Relaxed structures: P63/mmc Os(10-10) on Fm-3m MgO(100)

3 cells of Os(10-10) on 4 of MgO(100), with [0001] along [001]; the film is strained by +2.2% and −3.0% in the plane and +0.3% along its normal. The learned potential PET-MAD placed the film on the substrate, for up to three pairs of terminations. DFT then relaxed up to 6 Å on each side of the interface, with the rest of the substrate held and the rest of the film rigid, and the same atoms of each slab alone.

The interface (Mg36O36Os30), relaxed in r2SCAN+rVV10:
102
Lattice="2.9591 2.9591 0 -5.9181 5.9181 0 0 0 43.2" pbc="T T F"
O 1.477 1.479 6.868
Mg -0.003 2.959 6.884
Mg 2.956 2.959 6.884
O -1.482 4.438 6.868
O 1.477 4.438 6.868
Mg -2.962 5.918 6.884
Mg -0.003 5.918 6.884
O -1.482 7.397 6.868
Mg 1.477 1.479 8.972
O -0.003 2.958 8.991
O 2.956 2.958 8.991
Mg -1.482 4.439 8.972
Mg 1.477 4.439 8.972
O -2.962 5.918 8.991
O -0.003 5.918 8.991
Mg -1.482 7.397 8.972
O 1.478 1.479 11.084
Mg -0.002 2.959 11.067
Mg 2.957 2.959 11.067
O -1.481 4.438 11.084
O 1.478 4.438 11.084
Mg -2.961 5.918 11.067
Mg -0.002 5.918 11.067
O -1.481 7.397 11.084
O 0 0 13.166
Mg -1.48 1.48 13.166
Mg 1.48 1.48 13.166
O -2.959 2.959 13.166
O 0 2.959 13.166
Mg -4.439 4.439 13.166
Mg -1.479 4.439 13.166
O -2.959 5.918 13.166
Mg 0 0 15.259
O -1.48 1.48 15.259
O 1.48 1.48 15.259
Mg -2.959 2.959 15.259
Mg 0 2.959 15.259
O -4.439 4.439 15.259
O -1.479 4.439 15.259
Mg -2.959 5.918 15.259
O 0 0 17.351
Mg -1.48 1.48 17.351
Mg 1.48 1.48 17.351
O -2.959 2.959 17.351
O 0 2.959 17.351
Mg -4.439 4.439 17.351
Mg -1.479 4.439 17.351
O -2.959 5.918 17.351
Mg -0.003 0.003 19.448
Mg -2.955 2.956 19.448
O -4.438 4.438 19.446
O -1.481 4.441 19.448
Mg -2.959 5.918 19.449
O -4.436 7.396 19.448
O -1.48 1.48 19.457
Mg 0 2.959 19.46
Mg -4.439 4.44 21.508
Mg -1.477 1.478 21.564
Mg 1.477 1.482 21.561
O -2.972 2.972 21.555
O 0 2.96 21.555
Mg -1.477 4.436 21.56
O -5.904 5.904 21.55
O -2.958 5.918 21.572
Mg -2.966 2.966 23.629
O -1.491 4.451 23.578
Mg -5.911 5.911 23.631
O -4.427 7.386 23.576
O -1.471 1.472 23.733
Mg 0.002 2.958 23.79
Mg -2.96 5.92 23.769
O -4.446 4.447 23.894
Os -4.496 4.5 26.139
Os -0.605 0.61 26.309
Os -2.506 2.513 26.342
Os -0.073 3.038 27.037
Os -2.05 5.015 26.989
Os -4.014 6.979 26.972
Os -3.528 3.534 28.544
Os -5.495 5.5 28.526
Os -1.549 1.554 28.631
Os -3.034 5.999 29.32
Os 0.929 2.036 29.36
Os -1.069 4.033 29.367
Os -4.511 4.517 30.934
Os -0.562 0.568 30.953
Os -2.54 2.546 30.957
Os -0.072 3.037 31.729
Os -2.045 5.01 31.729
Os -4.017 6.982 31.729
Os -1.55 1.556 33.333
Os -3.522 3.529 33.333
Os -5.495 5.501 33.333
Os 0.917 2.048 34.124
Os -1.056 4.021 34.124
Os -3.028 5.993 34.124
Os -0.565 0.574 35.687
Os -2.537 2.547 35.687
Os -4.51 4.52 35.687
Os -0.068 3.035 36.36
Os -2.041 5.008 36.36
Os -4.014 6.98 36.36

The strained slab of P63/mmc Os(10-10) alone (Os30), relaxed in r2SCAN+rVV10:
30
Lattice="2.9591 2.9591 0 -5.9181 5.9181 0 0 0 23.04" pbc="T T F"
Os -0.56 0.569 6.461
Os -2.533 2.542 6.461
Os -4.505 4.514 6.461
Os -0.068 3.036 7.173
Os -2.04 5.008 7.173
Os -4.013 6.981 7.173
Os -1.547 1.556 8.742
Os -3.519 3.528 8.742
Os -5.492 5.501 8.742
Os 0.919 2.049 9.532
Os -1.053 4.021 9.532
Os -3.026 5.994 9.532
Os -0.561 0.57 11.118
Os -2.534 2.543 11.118
Os -4.506 4.515 11.118
Os -0.068 3.036 11.907
Os -2.04 5.009 11.907
Os -4.013 6.981 11.907
Os -1.545 1.555 13.511
Os -3.518 3.528 13.511
Os -5.491 5.5 13.511
Os 0.921 2.047 14.302
Os -1.051 4.019 14.302
Os -3.024 5.992 14.302
Os -0.561 0.573 15.864
Os -2.533 2.546 15.864
Os -4.506 4.519 15.864
Os -0.064 3.034 16.538
Os -2.037 5.007 16.538
Os -4.01 6.979 16.538
